Relaxed structures from a DFT study of the reaction Al-N + HCl → Al-Cl + H-N of one molecule with one Al-N bond in amorphous AlN

They can include metastable forms, forms that only their symmetry keeps from distorting, and reference structures, such as a clean host or a free molecule. Many lattices were held, and may come from another functional. Learned potentials proposed many of the starting structures, and made any amorphous part.

A cell of the film after the reaction (54 Al, 1 Cl, 1 H and 54 N atoms), relaxed in r2SCAN+rVV10:
110
Lattice="10.7429 0.1716 0.0752 0.1705 10.4716 0.0191 0.0749 0.0191 10.5014" pbc="T T T"
Al 5.091 0.647 0.086
N 8.471 3.466 0.112
Al 10.482 6.726 0.204
Al 6.971 7.602 0.329
Al 3.673 3.276 0.703
N 5.38 6.734 0.659
N 2.545 7.711 0.721
N 8.446 6.423 0.82
N 10.548 8.502 0.823
Al 4.278 8.207 0.979
Al 8.226 0.303 1.109
Al 2.535 5.96 1.21
N 5.335 3.726 1.435
N 0.67 5.638 1.394
N 7.534 9.107 1.377
N 10.55 2.659 1.693
N 2.23 10.486 1.716
Al 1.419 8.73 1.801
N 5.125 0.683 1.931
Al 9.083 8.213 1.916
Al 8.731 3.069 1.973
Al 0.768 3.97 2.048
N 2.407 3.082 2.095
Al 5.249 5.457 2.075
N 7.675 1.618 2.181
Al 5.917 2.285 2.332
Al 1.279 1.563 2.378
Al 8.218 5.831 2.74
N 4.504 8.709 2.731
Al 6.208 9.599 2.736
Cl 10.057 10.341 2.737
N 3.527 5.735 2.803
Al 3.818 10.463 2.825
Al 0.403 6.332 3.123
N 9.36 7.142 3.408
N 8.645 4.174 3.49
N 6.488 5.876 3.456
N 1.554 7.815 3.507
Al 2.79 4.198 3.579
Al 3.499 7.373 3.725
N 0.798 4.616 3.87
Al 7.553 1.223 4.038
N 0.881 1.623 4.208
N 6.203 2.503 4.183
N 7.11 9.953 4.308
Al 6.804 4.214 4.357
N 3.757 0.53 4.629
Al 10.168 3.358 4.599
H 9.233 9.512 4.62
N 8.971 1.852 5.009
N 3.405 3.23 4.992
Al 10.419 0.718 5.084
Al 2.4 1.671 5.205
Al 4.836 2.073 5.243
Al 6.003 6.604 5.167
Al 9.121 7.479 5.217
N 4.534 7.758 5.31
Al 0.994 8.119 5.26
N 9.993 9.291 5.298
Al 0.899 5.212 5.675
N 2.586 5.898 5.78
Al 4.011 9.544 5.769
N 5.819 4.877 5.968
Al 6.827 9.289 5.984
N 10.641 6.922 6.141
N 7.466 7.465 6.121
Al 3.737 4.535 6.238
N 10.7 3.894 6.403
N 2.243 8.927 6.389
Al 3.295 7.276 6.686
Al 8.8 1.662 6.797
N 10.498 0.763 7.021
N 2.361 1.41 7.093
Al 9.62 9.747 7.059
N 5.304 9.758 7.114
N 5.288 2.314 7.168
N 7.914 10.496 7.153
Al 1.242 2.866 7.428
Al 6.399 3.877 7.469
Al 1.609 10.35 7.491
Al 6.07 0.766 7.719
N 2.833 3.945 7.772
N 8.128 2.985 7.856
Al 9.657 4.157 7.943
Al 7.346 6.668 7.905
Al 10.301 7.046 7.994
Al 3.652 2.306 8.161
N 8.969 5.81 8.43
N 3.88 7.257 8.469
N 9.654 8.762 8.563
Al 5.093 8.693 8.658
N 6.365 5.211 8.83
Al 7.932 9.636 8.931
N 0.4 3.402 9.024
N 6.876 8.124 9.028
Al 1.871 4.782 9.116
N 0.955 6.483 9.072
N 1.664 9.709 9.25
Al 2.289 7.839 9.406
N 6.687 0.74 9.53
Al 7.947 2.106 9.533
Al 4.75 5.87 9.604
Al 10.626 9.722 9.869
N 3.696 1.771 9.982
Al 7.975 5.112 9.976
N 9.385 0.827 10.121
N 4.495 9.555 10.184
N 3.263 4.916 10.346
Al 2.728 0.114 10.355
Al 10.277 2.613 10.399

A cell of the film after the reaction (54 Al, 1 Cl, 1 H and 54 N atoms), relaxed in r2SCAN+rVV10:
110
Lattice="10.7429 0.1716 0.0752 0.1705 10.4716 0.0191 0.0749 0.0191 10.5014" pbc="T T T"
Al 5.09 0.621 0.078
N 8.463 3.443 0.133
Al 10.488 6.72 0.198
Al 6.984 7.569 0.324
Al 3.681 3.254 0.692
N 5.385 6.712 0.651
N 2.539 7.7 0.704
N 8.456 6.385 0.827
N 10.546 8.495 0.833
Al 4.271 8.179 0.962
Al 8.225 0.267 1.108
Al 2.55 5.955 1.199
N 5.341 3.703 1.432
N 0.684 5.64 1.393
N 7.53 9.073 1.377
N 10.562 2.659 1.685
N 2.216 10.472 1.717
Al 1.423 8.71 1.81
N 5.12 0.653 1.924
Al 9.083 8.188 1.929
Al 8.742 3.024 1.984
Al 0.806 3.967 2.003
N 2.422 3.054 2.093
Al 5.265 5.439 2.062
N 7.673 1.578 2.198
Al 5.911 2.257 2.322
Al 1.27 1.548 2.37
N 4.474 8.677 2.711
Al 6.168 9.525 2.706
N 3.547 5.719 2.79
Al 8.255 5.78 2.776
Cl 10.014 10.298 2.774
Al 3.807 10.437 2.817
Al 0.426 6.341 3.13
N 6.512 5.827 3.449
N 9.378 7.106 3.4
N 1.575 7.807 3.524
N 8.694 4.093 3.557
Al 2.823 4.186 3.566
Al 3.497 7.346 3.736
N 0.867 4.629 3.857
Al 7.435 1.058 4.011
N 0.811 1.639 4.211
N 6.194 2.457 4.184
N 6.977 9.861 4.305
Al 6.74 4.19 4.372
N 3.714 0.508 4.617
H 8.583 2.67 4.632
Al 10.425 3.434 4.568
Al 10.348 0.631 5.024
N 8.826 1.754 5.047
N 3.397 3.204 4.987
Al 2.369 1.653 5.199
Al 4.813 2.033 5.243
Al 6.037 6.597 5.165
Al 9.17 7.646 5.17
N 4.561 7.738 5.301
Al 0.99 8.162 5.298
N 10.11 9.295 5.336
Al 0.932 5.25 5.695
N 2.629 5.881 5.773
Al 4.03 9.522 5.762
N 5.814 4.855 5.964
Al 6.832 9.247 6
N 10.647 6.909 6.13
N 7.496 7.452 6.114
Al 3.744 4.507 6.238
N 10.73 3.892 6.385
N 2.297 8.908 6.416
Al 3.325 7.264 6.682
Al 8.797 1.608 6.875
N 10.491 0.804 7.01
Al 9.675 9.718 7.039
N 2.363 1.393 7.082
N 5.312 9.738 7.117
N 5.291 2.289 7.164
N 7.926 10.463 7.158
Al 1.237 2.833 7.432
Al 6.399 3.857 7.47
Al 1.61 10.335 7.477
Al 6.078 0.74 7.718
N 2.832 3.921 7.77
N 8.132 2.975 7.864
Al 9.664 4.151 7.921
Al 7.369 6.653 7.891
Al 10.306 7.037 7.973
Al 3.654 2.283 8.155
N 8.981 5.792 8.431
N 3.893 7.232 8.471
N 9.665 8.752 8.57
Al 5.1 8.671 8.656
N 6.374 5.191 8.823
Al 7.947 9.603 8.913
N 0.393 3.391 9.015
N 6.884 8.098 9.026
Al 1.876 4.771 9.106
N 0.959 6.469 9.063
N 1.659 9.702 9.243
Al 2.29 7.828 9.386
N 6.692 0.716 9.531
Al 7.938 2.09 9.55
Al 4.758 5.85 9.593
Al 10.629 9.71 9.875
N 3.697 1.749 9.976
Al 7.988 5.09 9.974
N 9.388 0.818 10.129
N 4.492 9.534 10.177
N 3.268 4.895 10.341
Al 2.724 0.094 10.351
Al 10.273 2.598 10.39

A cell of the film after the reaction (54 Al, 1 Cl, 1 H and 54 N atoms), relaxed in r2SCAN+rVV10:
110
Lattice="10.9752 -0.1282 -0.0879 -0.1298 10.3361 -0.1407 -0.0897 -0.1391 10.4446" pbc="T T T"
Al 2.851 6.783 0.023
Al 0.76 2.455 0.055
N 5.63 2.518 0.111
N 10.52 3.77 0.19
N 6.121 5.393 0.161
N 10.86 8.14 0.321
Al 7.15 6.812 0.514
N 3.757 8.334 0.697
Al 3.853 2.551 0.781
Al 10.733 9.997 0.901
N 1.599 5.892 1.034
Al 2.57 9.79 1.07
N 6.437 0.228 1.185
N 8.881 6.13 1.218
Al 7.585 9.3 1.172
N 8.442 2.701 1.568
N 3.619 0.962 1.744
Al 6.708 2.077 1.666
Al 9.442 4.387 1.677
Al 0.447 7.109 1.73
Al 5.441 4.975 1.872
N 6.69 7.805 2.016
Cl 1.389 2.959 2.106
N 9.083 10.046 2.118
N 4.04 3.755 2.173
Al 4.798 7.91 2.217
N 1.149 10.059 2.391
Al 5.148 0.323 2.528
Al 2.782 5.188 2.567
N 4.338 6.249 2.797
Al 7.848 6.545 2.795
Al 9.145 1.588 2.939
Al 2.314 1.166 3.038
N 6.895 5.01 3.234
N 5.896 1.786 3.375
N 9.896 4.633 3.502
N 0.547 7.346 3.485
N 4.567 9.275 3.463
H 0.331 1.131 3.634
N 10.759 1.813 3.81
Al 4.445 2.833 3.815
Al 8.838 9.167 3.778
Al 0.647 9.119 3.895
Al 0.392 3.778 4.24
N 8.676 7.332 4.176
N 1.932 4.918 4.255
Al 5.454 5.693 4.264
Al 10.2 6.317 4.316
Al 8.235 4.146 4.397
N 8.4 2.323 4.579
N 3.012 1.493 4.702
Al 5.874 8.88 4.757
N 7.405 9.903 4.792
Al 6.896 1.375 4.908
Al 3.416 9.897 4.883
N 4.829 4.163 5.048
N 10.251 9.61 5.005
Al 1.688 6.935 5.104
N 1.922 8.891 5.227
N 5.944 7.086 5.333
Al 9.948 1.808 5.555
Al 3.166 4.695 5.642
Al 7.722 6.796 5.724
N 0.279 3.262 6.064
N 8.422 5.041 6.075
N 0.043 6.538 6.118
N 4.667 9.375 6.137
Al 8.715 9.63 6.192
Al 1.964 2.207 6.298
N 3.142 6.447 6.296
Al 0.718 9.603 6.415
N 6.139 1.805 6.62
Al 4.649 7.547 6.607
Al 5.2 3.43 6.726
Al -0.09 4.857 6.911
N 3.266 3.348 7.032
N 8.213 8.024 7.026
N 9.269 0.942 7.11
Al 9.914 7.274 7.357
Al 5.341 0.28 7.45
N 1.362 0.861 7.473
Al 7.661 1.543 7.803
Al 8.04 4.648 7.828
N 10.741 8.875 7.837
Al 2.359 6.249 7.943
N 6.086 4.569 7.96
Al 10.59 0.405 8.337
N 1.117 4.881 8.306
N 5.322 7.63 8.406
Al 7.058 8.531 8.439
N 6.861 0.044 8.581
Al 2.662 3.873 8.702
N 9.595 5.899 8.702
N 8.022 3.029 8.901
N 2.28 7.738 8.925
N 4.2 0.113 8.982
Al 2.486 0.811 9.012
Al 5.207 5.838 8.961
N 3.5 5.41 9.272
Al 3.916 8.618 9.255
Al 0.825 8.667 9.376
Al 6.389 3.677 9.616
Al 0.119 5.138 9.793
N 2.419 2.495 9.868
Al 5.731 0.592 9.984
N 10.233 0.949 10.111
N 7.812 8.094 10.053
Al 9.318 7.062 10.169
N 1.538 -0.137 10.285
Al 9.08 2.406 10.281

A cell of the film after the reaction (54 Al, 1 Cl, 1 H and 54 N atoms), relaxed in r2SCAN+rVV10:
110
Lattice="10.9752 -0.1282 -0.0879 -0.1298 10.3361 -0.1407 -0.0897 -0.1391 10.4446" pbc="T T T"
Al 9.178 2.587 -0.103
Al 2.829 6.765 -0.02
Al 9.392 7.285 -0.019
N 5.594 2.51 0.137
N 6.009 5.41 0.102
N 10.533 3.828 0.248
N -0.1 8.306 0.48
Al 0.709 2.492 0.58
Al 7.069 6.793 0.568
N 3.735 8.302 0.675
Al 3.788 2.525 0.796
Al 10.802 9.962 0.901
N 1.585 5.937 1.056
Al 2.585 9.776 1.095
N 6.389 0.216 1.219
Al 7.544 9.282 1.216
N 8.724 6.146 1.286
N 8.43 2.772 1.647
Al 9.522 4.542 1.619
Al 6.707 2.033 1.668
N 3.528 0.993 1.823
Al 5.321 4.936 1.815
Al 0.708 7.375 1.796
N 3.875 3.733 2.148
N 6.646 7.805 2.095
N 9.139 9.938 2.085
Al 4.762 7.89 2.233
N 1.2 9.849 2.395
Al 5.096 0.336 2.579
Al 9.539 1.453 2.606
N 0.5 2.267 2.553
Al 2.737 5.191 2.557
N 4.296 6.224 2.803
Al 7.773 6.511 2.88
Al 2.008 1.19 3.011
N 6.789 4.912 3.066
N 5.899 1.82 3.391
N 9.85 4.594 3.457
N 0.542 7.36 3.55
N 4.549 9.25 3.483
Al 8.178 3.641 3.623
Al 4.302 2.744 3.758
Al 8.813 9.181 3.81
Al 0.429 3.705 3.921
Al 0.632 9.146 3.968
N 8.758 1.892 4.203
N 1.864 4.876 4.168
Al 5.432 5.553 4.259
Al 10.227 6.26 4.324
N 8.692 7.288 4.257
N 2.907 1.414 4.655
Al 5.862 8.783 4.779
N 7.379 9.824 4.846
Al 7.008 1.33 4.853
Al 3.386 9.867 4.874
N 4.66 4.06 4.992
N 10.253 9.861 5.009
Al 1.705 6.973 5.112
N 1.883 8.902 5.304
N 5.988 6.936 5.363
Al 9.958 1.529 5.561
Al 3.047 4.628 5.596
N 0.257 3.04 5.706
Cl 7.455 3.73 5.665
Al 7.791 6.749 5.866
N 0.187 6.512 6.116
N 4.623 9.253 6.142
Al 1.894 2.102 6.224
N 3.118 6.367 6.273
Al 8.655 9.604 6.301
Al 0.707 9.603 6.515
N 6.03 1.646 6.604
Al 4.994 3.219 6.63
Al 10.842 4.608 6.57
Al 4.633 7.434 6.601
N 8.95 5.467 6.778
N 3.121 3.247 7.013
N 8.171 8.043 7.125
N 9.184 0.957 7.184
H 6.551 4.68 7.449
Al 9.873 7.102 7.444
Al 5.282 0.167 7.465
N 1.279 0.879 7.535
Al 7.556 1.567 7.819
N 10.659 8.858 7.848
N 5.698 4.401 7.945
Al 2.177 6.173 7.859
N 0.952 4.721 8.221
Al 10.536 0.421 8.433
Al 8.801 4.733 8.405
N 5.254 7.575 8.415
Al 7.013 8.513 8.506
N 6.798 0.035 8.636
Al 2.498 3.763 8.69
N 2.197 7.668 8.887
N 4.112 0.106 8.998
N 8.002 3.114 8.978
Al 5.022 5.801 8.964
Al 2.376 0.836 9.095
N 9.869 6.062 9.121
N 3.322 5.326 9.243
Al 3.822 8.595 9.212
Al 0.755 8.614 9.375
Al 6.306 3.681 9.605
Al 0.3 5.178 9.926
Al 5.656 0.567 10.01
N 2.265 2.499 10.035
N 7.748 8.082 10.122
N 10.217 0.979 10.23
N 1.383 10.125 10.175

A cell of the film after the reaction (54 Al, 1 Cl, 1 H and 54 N atoms), relaxed in r2SCAN+rVV10:
110
Lattice="10.7071 0.0089 -0.0502 0.0083 10.5959 -0.0357 -0.0521 -0.0339 10.4276" pbc="T T T"
Al 9.746 8.968 0.048
Al 1.851 9.55 0.049
N 4.473 5.412 0.166
Al 3.71 7.23 0.158
Al 4.565 10.087 0.234
Al 6.039 1.781 0.317
N 5.137 8.348 0.297
N 4.085 1.938 0.501
N 0.123 6.021 0.451
Al 6.854 8.77 0.543
Al 3.558 3.803 0.626
Al 0.522 4.2 0.775
Al 8.929 6.224 0.763
N 6.689 3.403 0.992
Al 8.617 3.282 1.122
N 8.428 8.032 1.174
N 0.545 8.963 1.164
N 6.443 0.061 1.337
N 3.154 10.013 1.371
Al 8.486 0.358 1.479
Al 0.925 7.193 1.664
N 2.872 7.064 1.906
N 8.592 4.943 2.036
Al 3.16 1.148 2.05
Al 4.165 5.752 2.168
N 8.958 1.941 2.3
N 3.275 4.131 2.411
Al 6.967 4.354 2.604
N 0.465 3.977 2.739
Al 3.182 8.718 2.741
Al 0.572 10.022 2.745
H 3.924 3.417 2.779
N 5.865 5.857 2.917
N 1.458 1.111 2.985
N 10.396 7.026 3.047
Al 8.953 8.278 2.972
N 9.388 10.081 2.988
Al 5.629 10.577 3.087
Al 10.687 2.281 3.291
Al 9.913 5.241 3.272
N 4.39 1.392 3.462
N 4.823 8.944 3.644
Al 8.544 0.973 3.865
Al 1.922 4.202 3.918
Al 5.965 7.513 3.852
N 1.657 8.971 3.903
N 6.946 3.599 4.392
N 7.7 8.022 4.418
N 6.869 0.488 4.453
Al 2.726 1.327 4.519
Al 0.825 7.403 4.481
Al 5.984 5.167 4.702
Al 5.761 2.015 4.775
Cl 4.227 4.122 4.805
N 9.608 1.993 4.955
N 1.7 5.798 4.96
N 9.416 5.129 5.081
N 2.07 2.851 5.229
Al 8.564 3.522 5.435
N 5.1 6.622 5.366
Al 8.708 6.855 5.533
Al 4.335 9.132 5.489
Al 1.872 9.516 5.686
Al 7.288 9.698 5.652
N 3.294 0.077 5.788
Al 3.221 6.258 5.997
N 10.409 7.515 5.978
Al 0.224 5.622 6.2
N 2.879 8.085 6.322
Al 9.855 0.948 6.468
N 5.151 2.115 6.556
Al 3.409 3.113 6.566
N 5.806 9.16 6.622
N 0.595 10.252 6.717
Al 5.929 7.308 6.784
N 8.602 10.203 6.912
N 7.631 6.655 7.053
Al 10.091 8.929 7.149
N 8.149 3.525 7.284
Al 4.153 0.713 7.352
N 3.157 4.869 7.397
Al 6.43 2.656 7.824
Al 1.272 0.919 7.873
N 10.428 1.922 7.937
N 2.747 2.055 7.945
N 0.261 5.037 7.996
Al 7.443 5.07 7.982
Al 3.192 8.291 8.101
N 4.763 7.182 8.23
Al 1.807 4.034 8.342
Al 9.726 3.557 8.354
N 5.864 4.295 8.527
Al 4.444 5.413 8.572
Al 5.531 8.873 8.614
Al 7.86 0.001 8.738
Al 8.158 7.415 8.705
N 4.029 10.01 8.746
N 9.929 8.019 8.821
N 6.621 1.334 9.064
Al 0.503 6.667 9.199
N 7.24 8.922 9.169
N 2.15 7.757 9.511
N 7.804 5.825 9.701
N 1.308 0.539 9.751
Al 10.325 1.397 9.769
Al 2.611 1.833 9.757
N 1.937 3.597 10.141
N 9.112 0.088 10.209
N 9.828 3.174 10.241
Al 6.284 4.813 10.274
